Relaxed structures from a DFT study of the reaction Si-O + H2 → Si-H + H-O of one molecule with one Si-O bond in organosilicate glass (SiCOH) with one methyl group to each Si (modelled as Si22C22O33H66)

They can include metastable forms, forms that only their symmetry keeps from distorting, and reference structures, such as a clean host or a free molecule. Many lattices were held, and may come from another functional. Learned potentials proposed many of the starting structures, and made any amorphous part.

A cell of the film after the reaction (22 C, 68 H, 33 O and 22 Si atoms), relaxed in r2SCAN+rVV10:
145
Lattice="11.7805 -0.0868 0.4694 -0.0951 12.0112 -0.5051 0.4679 -0.5009 11.1745" pbc="T T T"
O 1.061 5.699 0.135
O 10.819 7.274 0.153
O 0.893 10.732 0.194
H 7.825 9.561 0.293
H 10.954 1.265 0.541
C 10.531 0.256 0.551
Si 2.615 5.68 0.649
Si 2.482 10.777 0.571
H 2.75 1.193 0.848
C 8.627 9.045 0.832
O 3.054 7.197 1.008
H 7.344 11.858 0.977
O 6.125 2.505 1.073
H 5.638 8.861 1.305
H 4.24 0.501 1.447
H 8.169 8.225 1.394
C 3.151 0.449 1.545
H 9.058 9.753 1.542
H 10.244 0.027 1.583
H 6.896 2.375 1.646
H 9.818 3.87 1.697
H 2.634 3.509 1.814
O 2.716 9.711 1.773
H 6.77 4.695 1.887
H 0.767 1.388 2.094
C 2.809 4.553 2.09
Si 3.408 8.285 2.176
C 5.248 8.467 2.249
H 7.909 5.98 2.328
H 6.804 10.848 2.328
H 6.008 0.308 2.405
H 5.723 7.495 2.43
C 7.005 -0.131 2.487
H 3.837 4.615 2.461
H 2.886 0.747 2.563
C 7.496 5.011 2.639
C 0.237 1.991 2.835
H 0.592 3.021 2.753
H 11.035 9.294 2.816
Si 8.93 3.85 2.888
H 2.133 4.807 2.913
H 10.959 1.885 3.036
O 8.403 2.276 3.008
H 5.545 9.145 3.056
H 6.967 5.167 3.587
H 9.512 8.748 3.55
Si 8.044 0.822 3.659
C 10.445 9.284 3.739
H 1.634 7.634 3.787
C 2.727 7.723 3.804
O 9.39 -0.034 3.998
H 3.364 10.808 4.045
H 3.143 6.745 4.069
H 10.085 5.5 4.247
H 4.828 -0.088 4.418
H 5.041 4.1 4.398
C 9.818 4.445 4.4
Si 10.203 10.978 4.417
Si 0.461 1.3 4.522
H 11.009 8.716 4.49
O 11.672 11.662 4.545
H 10.727 3.893 4.637
H 2.996 8.417 4.608
C 4.02 11.477 4.612
H 7.455 8.698 4.902
O 7.197 1.071 5.025
O 2.018 1.379 4.958
H 3.549 4.721 5.117
H 6.686 10.262 5.226
H 9.162 4.399 5.277
C 4.606 4.527 5.308
H 1.245 9.746 5.34
H 4.583 10.884 5.34
H 1.016 4.868 5.378
H 5.107 5.481 5.51
C 7.128 9.377 5.697
O 9.509 10.89 5.896
Si 3.117 0.744 5.98
O 11.335 2.038 6.049
H 7.822 6.308 6.279
H 6.341 8.867 6.261
C 1.27 4.831 6.443
C 0.927 9.623 6.38
Si 7.307 1.618 6.541
O 4.021 1.977 6.504
H 1.742 3.864 6.643
H 2.004 5.618 6.647
H 0.969 8.558 6.627
O 6.445 2.969 6.727
Si 4.857 3.351 6.693
Si 8.562 9.876 6.753
O 8.831 1.959 6.887
H 11.66 9.842 6.907
O 9.452 8.592 7.177
O 2.346 0.095 7.26
Si 10.362 2.242 7.329
C 8.022 6.124 7.341
O 6.695 0.467 7.497
H 8.233 5.058 7.454
O 10.868 6.412 7.544
Si 1.942 10.68 7.487
O 10.442 3.819 7.708
H 5.204 7.677 7.813
O 3.356 9.946 7.84
Si 11.547 4.981 7.943
H 7.11 6.343 7.901
Si 9.453 7.138 7.909
O 4.434 4.006 8.119
O 8.082 10.643 8.118
H 10.7 0.128 8.511
H 1.42 7.729 8.502
C 10.821 1.189 8.748
C 5.341 8.109 8.809
Si 6.982 -0.296 8.899
H 2.751 6.615 8.872
O 1.171 11.045 8.871
O 5.554 10.957 8.864
H 6.416 8.222 8.99
Si 4.488 9.734 8.989
H 11.856 1.352 9.061
H 2.591 1.553 9.074
H 8.131 3.593 9.134
H 1.723 3.093 9.253
C 1.923 7.187 9.307
O 11.912 4.938 9.532
H 4.957 7.385 9.535
O 9.419 7.362 9.519
H 10.166 1.421 9.593
Si 4.124 3.401 9.607
C 2.535 2.478 9.654
O 7.431 0.768 10.029
O 5.348 2.409 10.015
H 2.348 7.919 9.997
C 7.967 3.554 10.216
Si 0.751 6.057 10.165
O 11.253 9.154 10.22
H 7.541 4.518 10.519
O 3.814 9.802 10.455
Si 6.827 2.171 10.641
O 4.061 4.683 10.613
Si 12.09 10.488 10.635
H 2.255 2.221 10.682
H 8.949 3.458 10.693
Si 10.3 7.945 10.758
H 10.095 -0.245 11.109

A cell of the film after the gas was taken out (22 C, 66 H, 33 O and 22 Si atoms), relaxed in r2SCAN+rVV10:
143
Lattice="11.7805 -0.0868 0.4694 -0.0951 12.0112 -0.5051 0.4679 -0.5009 11.1745" pbc="T T T"
O 1.043 5.529 0.028
O 0.81 10.766 0.295
C 10.408 0.2 0.541
H 10.847 1.202 0.548
Si 2.509 5.642 0.739
H 7.868 9.287 0.735
Si 2.393 10.8 0.682
H 5.433 8.932 0.936
H 2.851 1.215 0.992
H 10.185 3.569 1.142
O 2.756 7.2 1.103
C 8.756 8.764 1.105
H 7.232 11.658 1.11
O 7.159 2.716 1.235
H 9.269 5.076 1.251
H 10.053 -0.018 1.554
H 8.414 7.876 1.646
C 3.096 0.439 1.722
H 5.607 7.36 1.722
H 4.187 0.381 1.767
C 9.569 4.182 1.809
C 5.205 8.372 1.849
H 9.258 9.427 1.812
O 2.647 9.719 1.869
H 2.499 3.531 2.037
H 0.734 1.477 2.095
C 6.75 11.839 2.076
C 2.652 4.593 2.248
Si 3.378 8.286 2.156
H 6.054 0.563 2.412
H 6.295 10.908 2.424
Si 8.091 3.278 2.455
H 10.211 4.516 2.631
H 3.671 4.696 2.642
H 2.734 0.746 2.706
H 5.743 8.84 2.68
C 0.107 2.013 2.81
H 0.375 3.072 2.785
H 10.848 1.839 2.959
H 1.955 4.889 3.039
H 6.776 5.288 3.038
H 11.244 9.041 3.115
O 8.581 1.963 3.308
C 7.053 4.356 3.545
O 9.211 11.512 3.461
Si 8.04 0.511 3.794
H 6.133 3.841 3.836
C 3.001 7.792 3.898
H 9.757 8.454 3.885
C 10.648 9.07 4.035
H 1.924 7.671 4.055
H 3.489 6.847 4.154
H 3.385 11.17 4.185
H 4.643 0.482 4.529
Si 0.237 1.348 4.511
H 7.584 4.616 4.467
Si 10.247 10.804 4.508
O 11.624 11.665 4.532
H 3.36 8.549 4.606
H 11.239 8.61 4.834
H 7.45 8.863 4.919
O 1.717 1.584 5.131
H 4.004 4.831 5.113
H 0.504 4.963 5.062
C 4.032 -0.073 5.247
O 7.306 0.688 5.24
H 1.326 9.853 5.385
H 6.581 10.327 5.399
H 4.611 11.442 5.446
C 7.099 9.443 5.782
O 10.9 2.006 5.888
H 5.415 5.53 5.931
C 1 4.989 6.04
O 9.556 10.874 5.992
Si 2.858 1.024 6.147
H 1.611 4.086 6.128
C 4.468 5.003 6.089
H 1.659 5.861 6.053
H 6.375 8.826 6.322
O 6.154 2.789 6.357
H 7.695 6.524 6.357
C 1.101 9.59 6.424
Si 7.151 1.544 6.596
H 1.406 8.552 6.583
H 3.805 5.655 6.666
O 3.573 2.347 6.758
Si 8.529 9.941 6.846
Si 4.776 3.413 6.962
H 11.796 9.552 7.023
O 8.57 2.087 7.104
Si 10.162 2.313 7.297
H 8.209 5.128 7.312
O 9.372 8.654 7.34
O 2.154 0.216 7.371
C 7.943 6.187 7.369
O 10.339 3.901 7.594
Si 1.93 10.764 7.573
O 6.484 0.595 7.734
O 10.785 6.488 7.674
Si 11.488 5.023 7.809
H 5.092 7.846 7.86
H 7.045 6.28 7.987
Si 9.353 7.182 8.026
O 3.429 10.238 7.953
O 8.039 10.776 8.161
H 10.694 0.242 8.492
H 1.429 7.72 8.53
O 4.944 3.679 8.555
C 10.816 1.312 8.684
H 2.799 6.63 8.837
H 11.88 1.503 8.854
C 5.309 8.251 8.853
O 1.079 10.973 8.938
H 7.692 3.758 8.964
H 6.396 8.344 8.956
Si 6.969 -0.181 9.079
Si 4.488 9.883 9.136
O 5.604 11.068 9.2
H 2.11 2.778 9.28
O 12.073 4.829 9.323
C 1.949 7.144 9.301
H 3.028 1.287 9.525
H 10.275 1.55 9.604
O 9.275 7.375 9.639
H 4.972 7.514 9.588
C 2.837 2.284 9.933
Si 4.385 3.277 10.032
C 7.981 3.713 10.016
Si 0.789 5.921 10.044
H 2.341 7.842 10.044
H 9.073 3.667 10.063
O 7.563 0.861 10.16
O 11.219 9.053 10.358
H 7.666 4.655 10.483
O 3.726 9.839 10.56
Si 12.006 10.435 10.712
O 5.549 2.444 10.807
O 4.113 4.676 10.834
Si 10.283 7.813 10.848
H 2.359 2.171 10.913
Si 7.172 2.292 10.86
H 10.015 -0.296 11.039
O 11.272 6.56 11.183

A cell of the film with the gas or its products, at a minimum along the reaction's path (22 C, 68 H, 33 O and 22 Si atoms), relaxed in r2SCAN+rVV10:
145
Lattice="11.9226 0.101 -0.072 0.0994 11.7058 -0.0318 -0.0716 -0.0326 11.9666" pbc="T T T"
O 2.131 3.659 0.134
O 0.674 1.452 0.252
O 5.99 0.166 0.438
Si 4.399 0.512 0.553
O 4.227 2.108 0.674
Si 3.611 3.609 0.807
Si 9.942 10.631 0.814
O 10.422 0.411 1.136
O 8.339 10.649 1.131
H 3.308 8.56 1.199
O 6.762 4.737 1.377
H 11.653 5.83 1.438
H 3.945 6.921 1.421
H 5.046 8.296 1.383
Si 11.673 1.378 1.507
H 8.242 2.079 1.495
H 11.884 9.395 1.628
Si 7.155 11.634 1.64
H 8.316 7.36 1.711
C 4.06 7.965 1.73
H 10.448 8.37 1.673
O 11.069 2.832 1.889
C 10.812 9.385 1.855
O 3.939 11.517 1.877
C 7.702 1.537 2.276
O 9.123 4.455 2.484
C 11.75 5.517 2.484
H 6.884 2.18 2.619
C 3.542 4.113 2.577
Si 7.683 5.187 2.62
H 3.149 5.129 2.677
H 0.876 5.162 2.729
C 7.929 7.011 2.672
H 1.27 11.324 2.705
Si 10.656 4.079 2.833
O 6.304 10.893 2.833
H 6.995 7.542 2.868
H 10.687 9.6 2.922
C 0.725 0.587 2.981
H 4.545 4.109 3.019
H 8.395 1.401 3.115
H 11.497 6.373 3.119
H 1.544 1.264 3.244
H 2.899 3.447 3.165
Si 4.739 11.151 3.264
H 8.653 7.293 3.445
Si 3.896 8.22 3.554
H 1.438 8.26 3.715
H 0.091 0.472 3.867
O 6.906 4.605 3.932
O 4.101 9.815 3.899
H 4.886 1.755 4.104
H 2.061 6.683 4.23
O 5.093 7.405 4.321
C 2.249 7.761 4.26
O 10.777 3.603 4.391
C 4.506 0.814 4.517
H 3.464 0.971 4.817
H 7.647 9.019 5.042
H 10.019 7.25 5.32
H 2.204 8.087 5.306
H 5.082 0.589 5.421
H 11.76 7.612 5.366
Si 7.18 4.719 5.533
O 8.791 4.713 5.739
Si 5.819 7.529 5.779
Si 10.172 3.864 5.881
C 6.95 8.976 5.884
H 6.367 9.904 5.88
C 10.851 7.546 5.969
H 9.383 1.535 6.137
H 5.373 3.14 6.133
O 6.608 6.137 6.061
H 0.117 11.311 6.099
H 6.956 2.373 6.193
H 1.854 11.091 6.347
C 6.416 3.298 6.419
H 2.466 5.524 6.361
H 10.634 8.539 6.374
H 3.987 4.632 6.514
O 11.191 4.808 6.73
C 9.895 2.272 6.765
H 7.524 8.935 6.816
C 0.939 11.489 6.8
H 0.961 0.866 6.942
O 4.643 7.683 6.896
H 10.834 1.828 7.1
C 3.226 5.183 7.072
Si 11.005 6.313 7.332
H 6.447 3.455 7.501
H 3.613 1.129 7.665
H 9.279 2.444 7.655
H 2.738 4.495 7.768
Si 3.941 6.639 7.938
H 4.27 11.202 8.033
O 9.658 6.344 8.25
O 0.745 9.036 8.166
H 8.024 11.395 8.251
O 0.363 6.473 8.378
Si 0.621 10.634 8.402
C 3.992 0.497 8.475
O 2.782 7.468 8.702
H 4.956 0.906 8.796
O 11.05 11.065 8.89
H 4.445 3.206 8.95
O 5.066 6.239 9.05
Si 1.216 7.716 8.993
O 9.63 8.847 9.053
O 7.437 7.395 9.179
C 8.271 11.373 9.318
Si 9.046 7.353 9.363
H 5.178 9.407 9.425
O 1.718 11.043 9.53
H 4.316 3.591 9.572
Si 9.779 10.365 9.627
H 8.327 0.701 9.681
H 6.839 3.826 9.704
H 0.14 4.284 9.744
H 11.071 2.919 9.758
Si 2.79 0.416 9.873
H 7.408 10.977 9.863
Si 6.032 7.183 9.969
O 2.099 1.87 10.117
C 11.692 3.605 10.345
C 5.287 8.819 10.344
C 6.989 3.608 10.765
C 1.011 7.93 10.811
H 4.296 8.72 10.794
H 6.631 2.591 10.962
H 8.066 3.628 10.97
H 5.917 9.391 11.034
H 11.054 4.078 11.099
H 10.599 6.679 11.143
C 9.515 6.789 11.055
H 0.016 8.286 11.089
H 1.734 8.683 11.148
Si 1.144 2.595 11.223
O 10.083 10.231 11.219
O 3.634 11.627 11.206
H 9.055 5.824 11.288
O 6.339 6.356 11.338
H 1.219 6.997 11.347
Si 6.113 4.827 11.84
H 9.178 7.511 11.804
O 4.507 4.562 11.917

A cell of the film with the gas or its products, at a minimum along the reaction's path (22 C, 68 H, 33 O and 22 Si atoms), relaxed in r2SCAN+rVV10:
145
Lattice="11.9226 0.101 -0.072 0.0994 11.7058 -0.0318 -0.0716 -0.0326 11.9666" pbc="T T T"
O 0.533 1.438 0.023
O 1.822 3.75 0.134
O 4.047 2.507 0.725
O 6.052 0.787 0.829
Si 4.434 0.95 0.762
Si 3.306 3.948 0.795
Si 9.716 10.66 0.756
O 10.3 0.418 0.935
H 7.613 7.09 0.953
O 6.777 4.007 1.053
H 11.765 5.888 1.093
O 8.146 10.792 1.182
Si 11.512 1.441 1.273
H 4.393 8.894 1.313
H 3.287 7.515 1.384
H 2.653 9.174 1.365
O 10.893 2.927 1.511
H 11.57 9.214 1.506
H 6.06 6.924 1.788
C 3.455 8.534 1.751
H 9.998 8.471 1.841
C 10.546 9.419 1.84
C 7.136 6.748 1.875
Si 7.048 0.129 1.957
O 3.804 0.264 2.093
O 9.083 4.703 2.14
C 11.741 5.608 2.15
H 8.548 2.054 2.16
Si 7.479 4.966 2.165
Si 10.589 4.21 2.46
C 3.317 4.52 2.542
H 0.834 5.253 2.528
H 1.081 11.491 2.631
H 2.97 5.549 2.661
H 11.421 6.483 2.727
H 7.503 7.362 2.706
C 0.533 0.771 2.822
C 8.005 1.413 2.858
H 4.348 4.477 2.912
H 10.59 9.775 2.876
O 6.174 11.039 2.983
H 1.351 1.464 3.051
H 2.707 3.874 3.183
Si 4.65 11.462 3.431
H 8.739 0.944 3.525
H 7.347 2.049 3.457
H 11.802 0.825 3.628
O 6.893 4.497 3.619
Si 3.531 8.634 3.593
O 10.735 3.702 4.006
H 1.116 8.745 4.018
O 3.86 10.188 4.027
O 4.761 7.697 4.132
H 5.006 2.023 4.282
H 1.726 7.106 4.325
C 1.952 8.172 4.437
C 4.566 1.113 4.706
H 3.547 1.356 5.028
H 11.311 7.74 5.011
Si 7.241 4.953 5.149
O 6.782 6.498 5.349
O 8.85 4.947 5.354
Si 10.202 4.059 5.499
H 1.999 8.393 5.511
H 5.146 0.84 5.594
Si 5.429 7.367 5.577
H 9.645 7.695 5.623
H 9.212 1.844 5.917
C 10.699 7.78 5.915
H 6.444 9.574 5.887
H 5.36 3.712 6.104
H 6.855 2.777 6.203
C 6.431 3.781 6.311
O 11.294 4.997 6.266
C 9.898 2.512 6.45
O 4.366 6.423 6.379
H 10.853 8.753 6.389
H 0.162 11.465 6.419
C 5.826 8.911 6.502
H 1.924 11.435 6.505
H 10.828 1.966 6.629
H 4.908 9.451 6.76
Si 11.11 6.405 7.073
C 1.016 11.662 7.075
H 0.925 1.025 7.349
H 2.21 4.43 7.257
H 9.455 2.75 7.423
H 6.56 4.102 7.35
H 6.378 8.689 7.422
H 3.741 3.578 7.561
H 3.817 0.954 7.713
H 8.723 11.153 7.666
C 3.094 4.39 7.902
Si 3.97 6.007 7.893
O 0.566 6.549 7.978
O 1.247 9.078 8.143
O 9.905 6.198 8.156
O 3.047 7.184 8.528
H 4.941 11.462 8.49
Si 0.948 10.611 8.59
C 4.297 0.696 8.662
O 5.323 5.917 8.797
Si 1.501 7.606 8.785
C 8.643 11.22 8.756
H 5.027 1.479 8.894
H 2.752 4.12 8.907
O 9.87 8.665 9.025
H 7.645 10.871 9.042
H 8.629 0.567 9.07
O 7.657 7.191 9.102
O 11.416 10.793 9.239
H 11.251 2.783 9.321
H 0.329 4.142 9.326
Si 9.274 7.169 9.297
Si 9.94 10.199 9.57
O 2.088 11.058 9.662
H 8.563 2.982 9.881
C 11.772 3.529 9.932
Si 6.355 6.577 9.87
Si 3.052 0.54 10.009
H 5.124 8.667 10.088
O 2.254 1.955 10.163
H 11.02 4.071 10.511
C 1.241 7.641 10.609
H 5.631 3.171 10.824
O 6.899 5.358 10.789
C 5.523 7.929 10.795
C 8.33 2.882 10.947
H 4.008 4.974 10.924
H 0.285 8.087 10.9
H 10.867 6.485 11.001
C 9.781 6.6 10.974
H 2.04 8.254 11.044
Si 1.084 2.614 11.092
H 1.316 6.642 11.055
H 8.16 1.82 11.163
H 9.33 5.643 11.239
O 9.719 10.15 11.178
O 3.785 0.176 11.417
Si 6.816 3.843 11.393
H 4.687 7.541 11.381
H 9.205 3.193 11.525
H 6.209 8.448 11.472
H 9.505 7.331 11.741
O 4.01 5.064 11.885

A cell of the film after the reaction (22 C, 68 H, 33 O and 22 Si atoms), relaxed in r2SCAN+rVV10:
145
Lattice="11.9226 0.101 -0.072 0.0994 11.7058 -0.0318 -0.0716 -0.0326 11.9666" pbc="T T T"
O 0.623 1.454 0.025
O 1.873 3.791 0.095
O 4.064 5.144 0.197
H 4.938 5.329 0.569
Si 4.473 0.944 0.715
O 4.066 2.495 0.729
O 6.094 0.808 0.812
Si 9.782 10.704 0.752
O 10.348 0.472 0.924
Si 3.275 3.901 0.917
O 6.696 4.19 0.961
H 7.717 7.151 0.987
H 11.728 5.943 1.132
O 8.202 10.819 1.142
H 4.16 8.794 1.188
Si 11.597 1.451 1.27
H 3.034 7.439 1.361
H 2.436 9.11 1.355
O 11.017 2.947 1.53
H 11.63 9.275 1.551
C 3.249 8.46 1.697
Si 7.077 0.118 1.931
C 7.318 6.811 1.947
H 10.054 8.534 1.866
C 10.601 9.483 1.865
O 3.83 0.205 2.012
H 6.269 7.118 2.02
O 9.073 4.582 2.062
Si 7.507 4.989 2.134
H 8.574 2.034 2.195
C 11.67 5.671 2.19
Si 10.598 4.203 2.462
H 0.761 5.383 2.62
H 1.089 11.422 2.606
C 3.115 4.22 2.729
H 11.27 6.529 2.741
H 7.853 7.336 2.747
C 0.592 0.722 2.81
C 8.014 1.387 2.874
H 2.825 5.251 2.95
H 10.626 9.848 2.898
O 6.196 10.984 2.914
H 1.445 1.366 3.047
H 2.411 3.548 3.231
H 4.103 4.068 3.183
Si 4.663 11.394 3.352
H 7.349 2.021 3.468
Si 3.441 8.583 3.527
H 11.858 0.796 3.615
H 8.734 0.911 3.55
O 6.88 4.478 3.552
O 3.861 10.122 3.927
O 10.7 3.706 4.012
O 4.668 7.605 4.008
H 1.066 8.806 4.094
H 5.05 1.934 4.243
H 1.617 7.142 4.369
C 1.897 8.196 4.465
C 4.578 1.03 4.643
H 3.559 1.295 4.947
H 11.233 7.761 4.981
Si 7.186 4.929 5.096
O 8.792 4.948 5.328
O 6.696 6.464 5.275
H 5.131 0.73 5.539
Si 10.155 4.076 5.5
Si 5.319 7.304 5.471
H 2.013 8.413 5.534
H 9.581 7.718 5.634
H 6.292 9.532 5.748
H 9.187 1.854 5.936
C 10.642 7.807 5.899
H 5.299 3.683 6.045
H 6.795 2.743 6.14
C 6.372 3.747 6.245
O 11.237 5.028 6.259
O 4.252 6.352 6.259
H 10.805 8.784 6.362
C 5.693 8.866 6.379
H 0.189 11.522 6.38
H 1.952 11.478 6.449
C 9.859 2.538 6.466
H 4.772 9.396 6.648
H 10.794 2.007 6.661
C 0.952 0.007 7.06
Si 11.083 6.443 7.06
H 0.971 1.075 7.301
H 6.507 4.072 7.282
H 6.261 8.659 7.292
H 9.404 2.783 7.432
H 2.25 4.359 7.559
H 3.843 1.039 7.651
H 8.722 11.171 7.7
H 3.841 3.6 7.792
Si 3.991 6.06 7.84
O 0.564 6.589 7.922
C 3.199 4.428 8.103
O 1.231 9.121 8.092
O 9.897 6.248 8.169
O 3.06 7.257 8.425
H 4.96 11.508 8.378
Si 0.984 10.66 8.543
C 4.333 0.746 8.585
O 5.445 6.138 8.567
Si 1.512 7.646 8.719
H 5.079 1.511 8.827
C 8.664 11.227 8.793
O 9.986 8.708 9.035
H 8.62 0.575 9.113
H 7.686 10.84 9.1
H 2.992 4.289 9.169
O 7.712 7.362 9.178
O 11.463 10.886 9.21
H 11.289 2.77 9.321
H 0.338 4.15 9.323
Si 9.328 7.242 9.324
Si 10.013 10.246 9.572
O 2.151 11.079 9.597
Si 6.367 6.669 9.789
Si 3.106 0.571 9.947
H 8.633 3.005 9.925
C 11.799 3.525 9.93
O 2.295 1.97 10.13
H 5.107 8.722 10.152
H 11.043 4.049 10.519
C 1.28 7.661 10.546
O 6.872 5.38 10.64
H 5.632 3.185 10.784
C 5.45 7.903 10.796
H 0.311 8.063 10.855
C 8.351 2.938 10.982
H 10.907 6.409 10.979
C 9.838 6.635 10.988
H 1.409 6.663 10.983
H 2.058 8.305 10.97
Si 1.141 2.634 11.07
H 8.178 1.883 11.225
H 4.564 7.449 11.248
O 9.826 10.181 11.183
O 3.866 0.199 11.338
Si 6.81 3.896 11.311
H 9.302 5.728 11.273
H 9.196 3.277 11.587
H 6.069 8.336 11.588
H 9.664 7.394 11.757

A cell of the film after the gas was taken out (22 C, 66 H, 33 O and 22 Si atoms), relaxed in r2SCAN+rVV10:
143
Lattice="11.9226 0.101 -0.072 0.0994 11.7058 -0.0318 -0.0716 -0.0326 11.9666" pbc="T T T"
O 4.579 4.762 -0.018
O 2.194 3.658 0.128
O 0.772 1.424 0.259
O 6.145 0.246 0.44
Si 4.561 0.619 0.507
O 4.399 2.221 0.523
Si 3.686 3.662 0.781
Si 10.046 10.602 0.854
O 6.982 4.611 1.094
H 3.046 8.81 1.133
O 8.439 10.647 1.139
O 10.545 0.371 1.188
H 4.678 8.129 1.224
H 3.275 7.064 1.341
Si 11.764 1.389 1.515
H 0.142 5.63 1.514
H 8.068 7.476 1.484
H 8.397 2.064 1.598
C 3.661 8.049 1.627
H 11.927 9.26 1.654
Si 7.269 11.642 1.66
O 11.117 2.847 1.806
H 10.422 8.343 1.783
O 4.055 11.705 1.849
C 10.864 9.336 1.912
O 9.296 4.648 2.317
C 7.846 1.508 2.361
Si 7.775 5.201 2.377
C 7.748 7.04 2.433
C 3.656 4.042 2.581
C 0.065 5.361 2.574
H 6.736 7.397 2.643
H 7.04 2.157 2.722
Si 10.76 4.115 2.747
H 3.295 5.056 2.776
O 6.362 10.886 2.804
H 1.333 11.399 2.824
H 1.058 5.055 2.914
C 0.818 0.691 3.029
H 4.675 3.986 2.98
H 10.787 9.598 2.973
H 3.026 3.342 3.141
H 11.697 6.36 3.058
H 8.533 1.328 3.196
H 1.66 1.361 3.23
H 8.4 7.422 3.227
Si 4.805 11.208 3.221
Si 3.667 8.327 3.453
O 7.033 4.555 3.685
H 1.23 8.533 3.82
O 4.061 9.89 3.764
H 0.192 0.661 3.926
O 4.833 7.393 4.126
H 5.076 1.743 4.201
O 10.76 3.594 4.295
H 1.827 6.942 4.33
C 2.06 8.011 4.309
C 4.631 0.805 4.55
H 3.595 1.011 4.838
H 11.553 7.577 5.18
Si 7.214 4.83 5.281
H 2.108 8.358 5.349
H 5.172 0.49 5.448
H 9.798 7.362 5.403
O 8.792 4.741 5.63
O 6.771 6.359 5.595
Si 5.413 7.245 5.641
H 6.398 9.473 5.65
Si 10.159 3.88 5.78
C 10.744 7.575 5.914
H 5.187 3.619 5.97
H 9.242 1.614 6.057
H 6.625 2.591 6.109
H 0.163 11.363 6.106
H 1.92 11.247 6.245
C 6.245 3.607 6.253
H 10.681 8.577 6.351
C 5.809 8.893 6.369
O 4.278 6.419 6.475
O 11.188 4.823 6.619
H 4.9 9.461 6.596
C 9.839 2.3 6.669
C 1.01 11.567 6.768
H 10.76 1.784 6.949
H 0.972 0.944 6.953
Si 11.011 6.323 7.239
H 6.315 3.848 7.319
H 6.404 8.786 7.282
H 3.768 1.176 7.604
H 9.279 2.503 7.589
H 2.267 4.399 7.809
H 3.887 3.712 8.036
Si 3.932 6.181 8.046
O 0.98 9.054 8.03
O 9.727 6.318 8.249
O 0.432 6.498 8.192
H 8.334 11.308 8.167
H 4.866 11.568 8.218
C 3.216 4.518 8.343
Si 0.847 10.638 8.35
C 4.237 0.785 8.513
O 2.907 7.345 8.523
H 4.985 1.514 8.843
Si 1.351 7.682 8.822
O 5.317 6.377 8.878
O 11.332 11.022 8.989
O 9.941 8.789 9.095
O 7.617 7.58 9.245
C 8.515 11.29 9.247
H 3.018 4.393 9.413
Si 9.216 7.354 9.392
H 5.206 9.494 9.402
O 2.043 11.025 9.382
H 6.02 3.713 9.527
H 8.514 0.62 9.622
H 11.18 2.863 9.713
Si 10.024 10.318 9.655
H 7.632 10.861 9.734
Si 2.988 0.485 9.834
H 0.185 4.269 9.769
Si 6.163 7.298 9.915
O 2.171 1.863 10.114
H 7.699 3.89 10.065
C 11.751 3.557 10.339
C 5.329 8.885 10.303
C 6.678 3.673 10.4
C 1.147 7.861 10.645
H 4.333 8.717 10.722
H 6.659 2.654 10.802
H 0.148 8.194 10.937
H 1.863 8.609 11.002
H 5.906 9.47 11.028
H 11.069 3.978 11.085
H 10.726 6.486 11.117
C 9.656 6.701 11.059
Si 1.216 2.574 11.226
H 1.367 6.916 11.158
O 3.817 11.684 11.168
H 9.115 5.775 11.279
O 6.391 6.419 11.267
O 10.221 10.206 11.264
Si 6.112 4.871 11.683
H 9.411 7.425 11.84
